Relaxed crystal structures

Ca2Cu2HfS5 (C2/m), relaxed in r2SCAN:
{"group": "C2/m", "cell": {"a": 12.538, "b": 3.761, "c": 9.156, "beta": 116.61}, "sites": [["Ca", "4i", 0.1669, 0, 0.7069], ["Cu", "4i", 0.4364, 0, 0.7011], ["Hf", "2a", 0, 0, 0], ["S", "2d", 0, 0.5, 0.5], ["S", "4i", 0.1654, 0, 0.2931], ["S", "4i", 0.3837, 0, 0.0624]]}

Cu2ZnSiTe2Se2 (C2), relaxed in r2SCAN:
{"group": "C2", "cell": {"a": 8.223, "b": 11.368, "c": 5.785, "beta": 135.19}, "sites": [["Cu", "2a", 0, 0, 0], ["Cu", "2b", 0, 0.7729, 0.5], ["Zn", "2b", 0, 0.269, 0.5], ["Si", "2a", 0, 0.5025, 0], ["Te", "4c", 0.2576, 0.1322, 0.0133], ["Se", "4c", 0.7588, 0.3874, 0.5236]]}
